Relaxed structures: LaW on amorphous HfO2

The learned potential PET-MAD made the oxide and the electrode by melting and quenching. DFT then relaxed the atoms toward forces of 0.1 eV/Å.

A periodic stack of oxide and electrode (Hf42La23O84W23), relaxed in r2SCAN:
172
Lattice="10.5 0 0 0 10.5 0 0 0 26.2269" pbc="T T T"
O 0.448 9.484 0.105
O 9.099 2.291 0.24
Hf 5.622 10.335 0.215
Hf 4.589 5.422 0.332
O 7.689 9.251 0.557
Hf 7.625 6.566 0.653
O 1.494 1.741 0.967
O 0.918 7.224 1.245
O 3.887 3.894 1.602
O 0.965 4.258 1.627
O 6.212 5.369 1.577
O 5.24 8.99 1.591
O 3.773 6.514 1.864
O 2.481 9.498 1.919
O 9.402 0.002 1.991
O 9.167 5.959 1.965
O 6.388 0.791 2.057
Hf 0.603 9.051 2.167
Hf 2.389 2.908 2.445
O 7.267 7.497 2.548
Hf 7.349 9.469 2.579
Hf 0.634 5.92 2.771
Hf 3.888 8.292 2.927
Hf 4.74 5.054 3.284
O 3.346 1.317 3.37
O 9.93 7.852 3.5
Hf 5.302 1.152 3.701
Hf 9.585 1.184 3.73
O 0.862 2.327 3.836
O 5.531 3.134 3.836
O 1.961 7.323 3.774
O 2.78 4.361 3.929
Hf 8.335 6.399 3.869
O 5.8 9.603 4.034
O 0.52 10.111 3.967
O 8.482 2.755 4.13
O 4.78 6.952 4.241
O 9.996 5.189 4.318
O 8.329 10.191 4.334
O 6.82 5.268 4.719
O 3.235 9.428 4.691
Hf 2.055 0.625 4.974
O 8.097 7.756 5.328
Hf 9.93 8.874 5.419
O 6.284 1.231 5.545
Hf 6.915 3.265 5.481
Hf 10.212 3.501 5.486
O 10.235 1.409 5.803
Hf 2.365 7.869 5.751
Hf 3.3 3.993 5.938
Hf 6.812 9.517 5.898
Hf 5.383 6.093 6.037
O 3.13 1.909 6.095
O 0.472 7.368 6.252
O 1.266 4.213 6.424
O 3.318 6.155 6.437
O 1.348 9.739 6.362
O 8.591 3.544 6.637
O 5.321 4.006 6.685
O 5.713 8.042 6.713
O 8.703 9.618 6.905
La 8.704 1.274 7.945
La 5.086 1.59 7.9
La 1.557 5.675 8.286
La 1.844 0.189 8.533
La 8.916 8.093 8.914
La 5.236 8.517 9.007
La 3.663 4.009 10.078
W 10.016 10.377 10.639
W 7.502 10.214 10.841
La 0.461 2.579 11.003
La 9.283 5.578 10.971
La 4.467 0.644 11.149
La 1.991 7.524 11.194
La 7.394 2.828 11.573
La 5.16 6.16 11.63
W 9.717 8.312 12.206
W 1.563 10.304 12.47
W 7.083 8.386 12.571
W 2.04 4.741 12.831
W 2.504 2.216 13.105
W 8.888 0.032 13.237
W 4.316 8.572 13.256
W 6.014 0.626 13.406
W 8.003 5.781 13.434
W 9.727 3.605 13.74
W 0.27 6.197 13.913
La 5.202 3.9 14.258
W 3.123 6.504 14.403
W 3.508 0.335 14.546
W 0.48 1.328 14.477
W 1.353 8.792 14.46
W 7.995 1.956 14.729
W 9.045 7.958 14.799
W 6.168 6.978 14.885
W 6.695 9.523 15.138
W 4.032 8.63 15.792
W 9.415 10.262 15.834
La 1.833 3.735 15.889
La 8.499 4.955 16.285
La 5.462 1.434 16.706
La 1.097 7.065 16.951
La 1.781 0.393 17.303
La 4.492 5.69 17.58
La 7.941 8.272 17.871
La 8.876 1.744 17.983
O 6.393 1.84 19.049
La 3.94 8.792 19.016
O 0.196 1.541 19.629
O 8.547 10.205 19.563
O 0.428 5.006 19.669
Hf 4.382 2.295 19.826
O 8.034 6.622 19.808
O 6.195 8.676 19.757
Hf 6.613 0.125 20.045
Hf 1.342 3.221 19.963
O 3.235 4.098 20.002
O 5.107 6.342 20.066
Hf 10.388 10.205 20.425
O 2.675 1.643 20.593
O 2.048 9.236 20.575
Hf 9.461 5.642 20.813
O 4.792 0.41 21.052
O 5.544 3.627 21.083
O 8.671 3.874 21.101
Hf 6.622 7.278 21.157
O 10.13 8.229 21.333
Hf 4.22 5.181 21.461
O 7.278 1.11 21.636
Hf 2.98 0.132 21.98
Hf 1.577 7.811 22.008
Hf 7.167 3.055 22.074
O 1.012 3.165 22.061
O 2.476 6.031 22.12
O 0.931 0.244 22.235
O 7.264 8.983 22.298
O 8.177 6.529 22.444
O 0.034 5.783 22.586
O 5.248 6.681 22.667
O 3.293 8.682 22.748
Hf 10.363 1.74 23.063
O 3.633 3.95 23.086
Hf 9.091 8.294 23.172
Hf 7.039 0.244 23.486
Hf 1.623 4.584 23.476
O 5.824 2.011 23.61
O 7.406 4.289 23.65
O 8.378 1.966 23.65
O 0.668 8.165 23.787
O 2.983 0.91 23.877
Hf 9.078 5.415 24.111
O 10.238 3.608 24.19
Hf 4.537 7.789 24.257
O 8.791 9.958 24.255
Hf 4.084 2.576 24.505
O 5.613 9.541 24.523
O 0.407 1.149 24.956
O 8.78 7.215 24.976
O 2.24 3.384 25.13
O 0.659 5.627 25.111
O 3.233 6.368 25.104
Hf 7.368 3.051 25.292
O 2.986 8.898 25.424
O 7.121 0.968 25.613
O 5.42 3.694 25.623
O 5.83 6.845 25.648
Hf 1.444 7.469 25.561
Hf 2.164 0.251 25.792
O 8.266 4.798 25.947
Hf 9.145 0.242 26.134
Hf 0.428 3.217 26.14
O 4.059 1.07 26.18

A periodic stack of oxide and electrode (Hf42La23O84W23), relaxed in r2SCAN:
172
Lattice="10.5 0 0 0 10.5 0 0 0 25.1267" pbc="T T T"
O 0.643 1.119 0.082
Hf 7.664 0.283 0.235
Hf 5.213 3.037 0.169
O 6.478 9.198 0.201
O 4.383 1.05 0.322
O 6.966 2.141 0.554
O 9.28 9.187 0.632
O 0.806 5.808 0.782
Hf 2.409 7.341 0.82
O 3.681 8.974 0.916
O 6.868 6.829 1.526
O 3.905 3.027 1.697
O 4.005 6.457 1.732
Hf 5.425 8.32 1.738
O 9.654 3.315 1.808
O 6.058 4.168 1.795
O 2.239 0.584 2.042
O 8.522 0.936 2
Hf 0.136 1.413 2.046
O 1.405 8.127 2.315
Hf 9.819 8.419 2.444
O 5.877 10.235 2.362
Hf 4.253 1.083 2.458
O 9.333 6.467 2.533
Hf 7.622 2.963 2.635
Hf 0.089 4.908 2.581
Hf 4.216 4.741 2.745
O 2.139 4.654 2.939
O 10.489 10.241 3.099
O 8.009 8.693 3.222
O 6.028 1.847 3.593
Hf 7.296 6.497 3.558
Hf 7.516 0.094 3.841
O 0.62 2.344 3.819
O 8.169 4.595 3.767
O 5.564 7.887 3.76
Hf 1.826 9.552 3.936
O 3.798 10.332 4.074
O 3.62 2.535 4.213
O 5.518 5.285 4.187
O 8.469 1.894 4.273
O 0.262 8.044 4.521
O 0.336 5.035 4.662
Hf 1.965 3.499 4.848
O 2.819 8.113 5.097
O 8.111 6.986 5.311
O 8.883 10.165 5.425
O 6.208 10.297 5.389
O 1.112 0.011 5.484
Hf 4.792 1.357 5.476
Hf 4.739 8.683 5.457
Hf 10.07 1.465 5.563
O 2.967 5.121 5.663
Hf 1.382 6.613 5.687
Hf 9.065 5.079 5.89
Hf 5.034 4.903 6.169
Hf 9.494 8.197 6.218
O 1.458 2.419 6.41
O 9.424 3.188 6.545
O 7.045 4.867 6.493
O 4.973 7.008 6.549
O 5.017 2.918 6.662
O 3.994 10.424 6.689
O 0.924 7.921 7.225
La 7.657 10.439 7.526
La 1.723 10.111 7.758
La 6.956 6.73 8.147
La 7.545 3.242 8.243
La 0.868 3.325 8.527
La 3.447 6.816 8.692
La 4.964 0.502 8.954
La 10.18 6.636 9.107
La 4.455 3.714 10.185
La 6.831 8.851 10.612
La 10.022 0.702 10.717
W 2.501 0.954 10.851
W 3.442 8.853 10.873
W 7.064 2.252 11.227
W 9.703 3.976 11.349
W 1.753 5.452 11.306
W 0.999 8.246 11.396
W 7.242 5.166 11.643
W 4.82 6.308 11.696
W 4.882 0.928 11.959
W 1.306 2.746 12.36
W 9.933 6.272 12.548
W 7.524 7.408 12.919
W 2.118 10.003 12.899
W 4.884 8.803 13.05
W 3.306 4.269 13.145
W 2.481 7.074 13.121
W 6.043 3.566 13.243
La 7.783 0.549 13.399
W 8.751 3.542 13.635
W 0.74 4.582 14.101
W 5.212 6.09 14.189
La 3.639 1.387 14.406
W 7.854 5.753 14.654
La 0.012 8.366 14.696
W 3.482 8.566 15.147
W 2.864 6.107 15.427
La 6.873 8.803 15.478
La 0.377 1.585 15.729
La 7.407 2.964 16.378
La 3.318 3.758 16.926
La 5.047 0.433 17.019
La 10.477 5.458 16.98
La 5.54 6.463 17.387
O 9.413 1.792 17.798
La 8.77 7.721 17.952
La 2.31 8.491 18.13
O 6.659 9.26 18.083
O 1.752 2.536 18.462
Hf 8.123 0.322 18.555
O 4.434 2.147 18.588
O 7.056 3.38 18.835
O 4.559 4.785 18.983
O 1.851 5.944 18.974
O 4.298 7.507 19.244
O 4.034 10.092 19.344
O 1.265 0.04 19.393
Hf 0.04 2.324 19.439
O 9.995 4.216 19.5
Hf 8.034 4.956 19.514
Hf 2.899 1.259 19.642
O 7.043 6.915 19.755
Hf 5.645 8.984 19.802
Hf 5.452 3.225 20.131
O 6.761 0.329 20.178
Hf 3.445 5.946 20.218
O 9.3 0.91 20.33
O 9.553 7.67 20.334
Hf 0.336 6.105 20.364
Hf 10.37 9.526 20.477
O 1.555 7.983 20.737
O 3.886 2.123 21.134
O 1.219 2.161 21.197
O 8.977 5.524 21.441
O 4.393 4.558 21.532
O 1.822 5.085 21.52
Hf 7.906 7.456 21.594
O 6.545 2.597 21.816
O 6.142 8.64 21.751
Hf 7.767 0.913 21.926
O 3.847 7.121 21.943
O 8.741 9.389 21.916
O 9.037 2.563 22.421
Hf 2.706 3.268 22.352
Hf 7.695 4.165 22.457
O 0.687 10.032 22.466
O 6.657 6.067 22.561
Hf 2.181 8.118 22.679
O 0.235 7.224 22.959
Hf 0.294 1.622 23.177
Hf 4.599 5.7 23.253
O 3.532 9.549 23.344
O 6.523 0.337 23.441
O 2.401 1.532 23.471
O 0.876 3.591 23.528
Hf 5.453 9.126 23.559
O 8.186 7.765 23.732
O 9.047 0.484 23.838
Hf 9.854 8.994 23.815
O 3.795 3.935 23.998
Hf 0.412 5.44 23.983
O 2.568 6.478 24.028
O 6.279 4.491 24.213
O 8.932 5.169 24.209
O 5.337 7.205 24.448
Hf 7.278 6.287 24.742
O 1.394 8.825 24.672
Hf 2.568 0.186 24.99

A periodic stack of oxide and electrode (Hf42La23O84W23), relaxed in r2SCAN:
172
Lattice="10.5 0 0 0 10.5 0 0 0 25.3083" pbc="T T T"
Hf 2.865 10.1 0.224
O 6.327 0.842 0.29
O 1.082 0.571 0.392
Hf 1.022 4.484 0.578
O 9.935 6.078 0.861
Hf 6.242 9.372 0.896
O 7.314 7.675 1.051
O 8.179 2.268 1.332
O 7.358 5.119 1.271
O 1.976 6.202 1.441
O 4.538 6.121 1.495
Hf 0.531 7.79 1.544
O 4.846 2.796 1.561
O 10.302 3.358 1.628
Hf 9.986 0.97 1.679
O 3.848 0.378 1.831
O 2.294 8.897 1.907
O 9.923 9.427 1.966
O 2.471 3.814 2.05
Hf 6.411 1.551 2.259
O 7.346 10.268 2.393
Hf 8.547 4.037 2.485
Hf 6.325 6.608 2.534
O 5.287 8.483 2.527
O 1.28 1.3 2.766
Hf 3.256 2.121 2.98
Hf 3.22 5.468 3.074
Hf 3.704 9.357 3.349
O 0.113 7.376 3.419
O 9.479 0.862 3.712
O 7.383 2.758 3.727
O 7.78 7.604 3.672
O 5.175 1.078 3.793
O 7.197 5.206 3.772
Hf 9.018 9.158 3.901
O 2.942 7.546 4.045
O 9.586 4.74 4.061
O 4.941 6.016 4.083
O 4.135 3.628 4.193
O 2.915 0.445 4.525
Hf 0.844 0.929 4.697
O 1.968 5.333 4.793
O 1.791 2.787 4.873
Hf 6.091 4.179 5.121
O 0.471 9.449 5.054
Hf 1.11 7.393 5.189
O 7.756 10.15 5.213
Hf 8.313 6.373 5.276
O 4.728 9.159 5.319
Hf 8.087 1.538 5.429
Hf 0.284 4.156 5.499
Hf 4.435 7.207 5.732
Hf 4.742 0.743 5.758
O 9.995 2.228 5.786
O 6.212 2.256 5.986
O 6.475 6.987 6.083
Hf 3.091 3.788 6.167
O 10.261 6.123 6.185
O 7.656 4.622 6.345
O 4.685 5.005 6.485
O 2.557 7.534 6.668
O 3.626 2.005 6.788
La 7.023 9.05 7.26
O 1.527 4.17 7.354
La 10.13 8.679 7.873
La 10.284 1.897 8.329
La 9.688 5.117 8.487
La 6.15 5.688 8.529
La 3.233 8.591 8.719
La 6.77 1.653 9.003
La 3.431 1.242 9.075
La 2.667 5.263 9.691
W 6.276 8.775 10.227
W 0.705 10.081 10.318
W 8.716 9.758 10.527
W 8.384 7.021 10.6
W 0.36 7.439 10.856
W 9.266 1.918 11.079
W 7.998 4.248 11.28
W 0.075 4.865 11.505
W 4.291 7.562 11.488
La 1.824 1.964 11.608
La 5.032 3.181 11.678
W 4.893 10.474 11.861
W 6.313 6.093 11.964
W 2.506 9.375 12.138
W 7.496 1.014 12.65
W 6.898 8.816 12.596
W 1.938 6.938 12.776
W 9.885 2.923 13.341
W 1.701 4.471 13.556
W 4.061 5.702 13.55
La 10.323 9.85 13.682
La 9.26 6.485 13.771
W 4.237 8.698 14.044
W 5.54 0.547 14.33
La 2.756 1.697 14.518
La 6.851 3.798 14.482
W 6.084 7.004 14.459
W 8.51 1.337 15.038
W 7.422 9.466 15.015
La 2.081 6.88 16.206
La 10.339 3.242 16.503
La 4.282 4.218 16.552
La 5.438 8.126 17.066
La 6.294 1.33 17.263
La 8.924 6.549 17.418
La 2.826 0.67 17.715
O 4.03 6.252 17.659
La 9.155 10.199 17.943
O 0.891 6.398 18.524
O 0.831 10.058 18.849
O 9.393 4.514 18.899
O 6.803 6.342 18.896
O 1.007 2.438 18.977
O 6.742 2.501 19.317
Hf 1.031 4.485 19.283
O 9.287 8.068 19.397
Hf 7.473 4.419 19.601
Hf 4.551 6.03 19.592
Hf 0.904 8.097 19.65
O 7.181 10.125 19.587
O 3.088 4.427 19.856
Hf 4.581 2.911 19.964
O 2.931 7.357 19.978
Hf 7.265 8.09 20.005
O 3.168 1.269 20.282
Hf 3.972 9.025 20.272
Hf 0.911 0.999 20.362
O 9.443 1.026 20.369
Hf 7.449 1.291 20.871
O 5.604 4.667 20.892
O 5.38 7.492 21.018
O 1.989 9.485 21.011
O 8.095 5.859 21.25
O 5.462 1.697 21.438
O 0.601 4.567 21.352
O 7.827 3.292 21.453
O 0.47 7.383 21.574
O 7.441 8.631 21.931
O 4.639 9.792 22.106
O 1.457 1.942 22.206
Hf 3.705 1.111 22.393
Hf 9.832 5.866 22.382
Hf 6.803 4.664 22.572
O 3.789 3.207 22.723
O 7.736 0.752 22.829
O 10.478 9.939 22.805
Hf 1.919 3.934 22.884
Hf 1.645 8.503 22.854
Hf 5.508 8.141 23
O 3.427 7.404 23.167
Hf 8.59 9.403 23.369
O 2.375 10.288 23.503
O 8.517 4.935 23.695
O 6.259 6.338 23.76
O 9.287 7.489 23.787
Hf 0.443 1.156 23.896
O 0.787 5.337 23.868
O 9.6 2.564 24.018
O 6.273 3.315 24.12
O 6.833 9.022 24.3
O 3.934 1.28 24.51
Hf 7.801 1.88 24.512
O 1.647 2.935 24.617
O 3.279 4.887 24.646
Hf 4.411 3.145 24.906
O 1.649 8.154 24.931
O 9.116 0.256 25.016
Hf 8.152 6.334 25.095
Hf 3.36 6.829 25.235
O 4.439 8.678 25.183

A periodic stack of oxide and electrode (Hf42La23O84W23), relaxed in r2SCAN:
172
Lattice="10.5 0 0 0 10.5 0 0 0 25.8162" pbc="T T T"
O 4.925 0.942 0.076
Hf 6.122 4.963 0.08
Hf 3.364 2.434 0.211
O 1.284 2.186 0.312
O 8.91 9.327 0.378
Hf 3.62 7.722 0.631
Hf 7.562 7.919 0.948
O 4.663 6.054 1.036
O 9.558 6.892 1.193
O 8.815 3.9 1.286
O 1.884 6.795 1.269
O 5.561 8.452 1.303
O 7.235 0.803 1.43
O 3.289 9.566 1.466
O 0.669 10.291 1.727
O 2.988 3.718 1.795
Hf 5.252 10.376 1.784
O 5.876 3.851 1.976
O 7.24 6.121 2.03
Hf 9.172 10.355 2.236
O 3.795 1.435 2.282
Hf 7.538 2.669 2.329
Hf 9.235 5.541 2.685
O 7.73 8.939 2.749
Hf 2.408 5.456 2.771
Hf 2.232 0.223 2.916
O 0.405 4.453 2.909
O 9.262 1.718 2.979
Hf 5.446 5.941 3.09
O 3.76 7.114 3.106
Hf 4.252 3.222 3.478
O 8.319 4.028 3.833
O 5.036 9.95 3.762
O 6.35 2.038 3.913
O 1.322 1.575 4.053
O 9.7 9.629 4.111
O 1.402 6.592 4.237
O 2.248 9.247 4.24
O 9.191 6.84 4.336
Hf 10.409 2.962 4.371
O 2.641 4.208 4.527
O 5.908 7.41 4.573
O 5.631 4.569 4.724
Hf 4.027 8.338 4.774
Hf 7.829 8.39 4.778
O 3.953 1.823 5.047
Hf 0.474 8.252 5.009
Hf 5.525 0.625 5.418
Hf 7.213 3.329 5.477
O 8.888 2.166 5.654
O 7.401 10.124 5.743
O 10.419 4.602 5.779
Hf 1.875 5.43 5.93
O 3.509 6.792 5.988
Hf 9.507 0.231 6.215
O 4.365 9.754 6.328
O 0.799 9.855 6.304
La 2.278 1.177 6.528
Hf 9.193 6.184 6.629
O 7.437 7.276 6.596
O 6.209 2.085 6.692
O 0.637 7.013 6.662
La 5.543 5.994 6.836
O 7.756 4.634 6.898
La 10.05 3.14 7.944
La 7.553 9.095 8.341
W 10.334 0.07 9.107
La 6.398 2.464 9.062
La 0.952 7.582 9.072
La 3.68 9.838 9.499
La 2.831 4.082 9.652
La 8.648 5.536 10.262
W 1.565 1.542 10.545
La 5.017 6.925 10.549
W 8.726 8.863 10.795
W 9.183 1.262 10.978
W 6.625 0.084 11.144
W 4.459 1.702 11.303
W 0.631 9.822 11.58
W 0.098 3.449 11.713
W 7.43 2.881 11.922
W 1.327 5.729 11.938
W 5.23 4.085 12.075
W 2.482 8.033 12.267
W 4.938 9.238 12.44
W 10.17 7.604 12.675
W 2.884 0.199 12.848
W 2.686 3.075 12.86
La 6.969 6.91 13.185
W 0.584 1.453 13.371
W 9.366 5.165 13.364
W 3.43 5.561 13.404
La 8.388 10.157 13.737
W 8.844 2.774 13.965
La 5.442 1.408 14.206
W 0.981 4.136 14.425
W 1.103 9.47 14.362
W 1.317 6.764 14.657
La 6.232 4.303 14.972
La 4.316 8.182 15.127
La 2.519 1.651 16.263
La 9.849 1.848 16.423
La 9.732 8.381 16.456
La 9.602 5.178 16.652
La 2.557 5.192 17.123
La 2.573 8.872 17.636
La 6.018 5.034 18.005
La 6.356 0.716 18.115
O 8.79 1.402 18.627
O 0.462 9.139 18.867
O 8.106 4.91 19.238
Hf 0.111 0.497 19.361
O 6.317 2.802 19.395
O 4.321 0.944 19.531
O 4.04 4.489 19.504
O 1.919 6.008 19.741
Hf 8.342 3.002 19.758
O 3.715 8.479 19.857
Hf 0.302 7.385 19.985
O 6.428 9.855 20.073
O 5.969 6.35 20.164
Hf 3.948 6.501 20.202
O 8.774 7.919 20.275
Hf 1.222 4.176 20.419
Hf 4.524 2.791 20.496
O 9.155 0.066 20.73
O 10.108 2.996 20.844
Hf 7.875 6.175 20.849
Hf 4.534 9.963 20.89
O 10.045 5.706 20.963
O 1.013 0.859 21.127
O 2.575 2.846 21.084
O 1.232 8.141 21.467
Hf 7.761 9.336 21.477
O 7.798 2.224 21.65
O 4.393 1.207 22.177
Hf 9.713 1.366 22.239
O 5.102 3.794 22.204
O 3.612 6.63 22.197
O 1.501 4.792 22.394
O 8.046 4.854 22.397
O 7.48 7.503 22.415
O 5.757 9.337 22.491
O 3.096 9.734 22.566
Hf 2.355 1.362 22.651
Hf 10.133 5.091 23.022
Hf 6.839 3.258 23.101
Hf 2.214 7.913 23.153
O 8.553 10.366 23.183
O 0.586 0.728 23.599
O 9.694 3.033 23.627
Hf 3.499 4.814 23.568
O 0.105 6.981 23.595
Hf 6.039 7.563 23.798
O 6.438 1.349 23.898
O 2.655 2.97 23.906
O 5.355 5.707 23.999
Hf 4.771 10.479 24.036
O 4.204 8.416 24.546
O 2.559 6.313 24.622
O 2.86 0.612 24.724
Hf 7.808 0.318 24.993
O 7.355 3.643 24.989
O 6.583 9.267 24.958
O 0.12 4.954 25.111
O 1.437 8.707 25.053
O 4.513 3.841 25.218
O 7.205 6.679 25.227
Hf 0.983 0.168 25.471
Hf 0.527 6.873 25.602
Hf 10.024 3.133 25.666
O 9.498 1.162 25.778

A periodic stack of oxide and electrode (Hf42La23O84W23), relaxed in r2SCAN:
172
Lattice="10.5 0 0 0 10.5 0 0 0 25.5541" pbc="T T T"
Hf 1.299 1.28 0.059
Hf 6.079 3.829 0.115
Hf 2.383 4.303 0.489
Hf 0.116 8.466 0.487
Hf 8.029 0.984 0.817
O 5.824 1.709 0.86
O 9.957 1.963 0.854
O 7.685 5.119 0.868
O 1.479 9.983 0.926
O 0.135 4.578 1.185
O 9.313 9.821 1.344
O 1.642 7.511 1.42
O 4.228 9.378 1.537
O 2.183 2.467 1.556
O 6.883 7.315 1.906
O 6.927 10.037 1.852
O 5.576 4.341 2.018
O 9.754 7.33 2.097
O 2.516 5.271 2.169
O 7.82 2.512 2.28
Hf 9.758 3.139 2.622
Hf 2.479 8.975 2.558
Hf 8.315 8.631 2.738
Hf 0.777 6.002 2.802
Hf 5.735 2.505 2.913
O 4.191 1.072 2.982
Hf 7.064 5.516 2.962
Hf 5.432 9.988 3.211
O 9.059 4.881 3.393
O 1.648 0.168 3.472
Hf 2.554 2.186 3.553
O 0.975 3.62 3.714
O 1.495 7.739 3.938
O 4.025 8.755 4.028
O 9.495 1.728 4.143
O 4.173 3.257 4.128
O 6.46 1.101 4.238
O 6.733 8.919 4.288
O 9.397 9.353 4.309
O 6.813 3.807 4.351
O 5.464 6.016 4.397
O 8.016 6.903 4.404
Hf 0.253 0.308 4.866
O 0.543 5.719 5.054
O 1.569 1.863 5.434
Hf 7.776 2.14 5.404
Hf 9.036 5.646 5.546
Hf 4.941 7.633 5.541
Hf 5.122 4.353 5.626
Hf 1.125 7.645 5.924
Hf 8.055 8.825 5.895
O 9.235 3.626 6.014
Hf 1.085 3.794 5.985
O 3.044 4.21 6.213
O 8.378 0.339 6.344
O 0.825 9.633 6.41
O 9.557 7.491 6.468
O 3.098 7.815 6.459
O 6.25 2.789 6.687
O 6.182 8.646 6.752
La 3.113 5.832 8.066
La 6.34 0.182 8.38
La 3.862 2.701 8.406
La 7.919 3.87 8.392
La 2.766 9.643 8.428
La 9.948 0.41 8.51
La 9.531 7.148 9.056
La 0.707 3.605 9.989
La 5.878 6.675 9.965
W 2.752 6.971 10.505
W 8.219 1.922 10.784
W 4.326 9.248 10.771
W 8.026 9.849 10.916
W 5.816 3.348 11.008
W 3.058 1.304 11.088
W 3.574 4.533 11.556
W 8.204 4.802 11.622
La 0.7 8.835 11.617
W 5.767 0.791 11.765
W 0.378 0.933 11.753
W 8.138 7.381 12.016
La 0.691 5.728 12.491
W 5.949 8.876 12.689
W 3.637 7.189 12.775
W 9.829 2.854 12.964
W 1.951 2.759 13.133
W 8.431 0.414 13.194
W 7.096 2.864 13.281
W 4.495 2.751 13.382
La 3.103 10.219 13.647
La 5.843 5.872 13.715
W 8.785 5.002 14.098
W 6.08 0.731 14.518
W 3.054 4.801 14.649
La 8.593 8.271 14.816
La 0.413 0.422 15.167
W 0.777 3.737 15.24
La 1.494 7.259 15.31
W 8.66 2.437 15.355
La 4.747 8.744 15.926
La 6.225 3.815 16.267
La 3.34 2.137 16.7
La 9.464 5.321 17.026
La 7.447 0.213 17.232
O 7.177 5.198 18.196
La 3.221 5.786 18.238
La 0.097 1.765 18.418
O 0.702 6.071 18.633
O 4.139 3.707 18.703
O 2.5 1.46 18.991
O 0.233 9.767 19.023
Hf 7.149 7.074 19.071
O 6.651 1.93 19.163
O 9.361 3.733 19.266
O 5.182 7.219 19.269
O 2.502 7.998 19.55
O 7.327 9.785 19.511
Hf 7.423 3.726 19.66
Hf 0.453 7.763 19.73
O 4.299 9.94 19.705
O 8.917 7.816 19.835
Hf 2.249 10.13 20.017
Hf 0.443 4.626 20.131
Hf 3.132 2.958 20.267
Hf 5.848 0.462 20.439
O 2.482 5.002 20.54
O 7.212 5.685 20.637
Hf 9.09 9.921 20.641
O 10.03 1.198 20.899
Hf 4.168 8.032 20.889
O 4.728 2.011 21.319
O 0.733 9.144 21.3
O 0.293 6.497 21.464
O 7.479 3.418 21.634
O 2.288 0.826 21.726
O 7.491 0.508 21.799
O 5.605 9.167 21.8
O 0.324 4.066 22.025
O 4.992 6.399 22.237
Hf 0.671 2.074 22.297
O 2.761 7.35 22.443
O 8.899 8.954 22.377
O 2.753 3.404 22.493
Hf 6.711 5.302 22.544
Hf 1.829 5.391 22.703
Hf 1.915 9.448 22.939
O 7.366 7.239 23.143
Hf 7.532 2.044 23.2
Hf 9.553 7.085 23.194
Hf 7.066 9.351 23.194
Hf 4.185 2.322 23.42
O 9.463 2.477 23.425
O 5.919 3.459 23.505
O 5.595 0.754 23.692
O 0.807 0.546 23.803
O 8.377 5.207 23.771
Hf 4.213 7.104 23.976
O 0.588 8.288 24.032
O 0.295 5.637 24.073
O 3.497 9.025 24.262
O 7.909 0.253 24.495
O 2.881 5.731 24.509
O 1.169 3.205 24.671
O 5.674 5.759 24.744
O 3.251 1.078 24.797
O 5.912 8.541 24.824
Hf 9.705 3.989 24.852
O 7.801 2.836 25.148
O 8.935 7.699 25.088
O 4.069 3.505 25.229
Hf 4.722 10.293 25.349
Hf 7.208 6.863 25.494
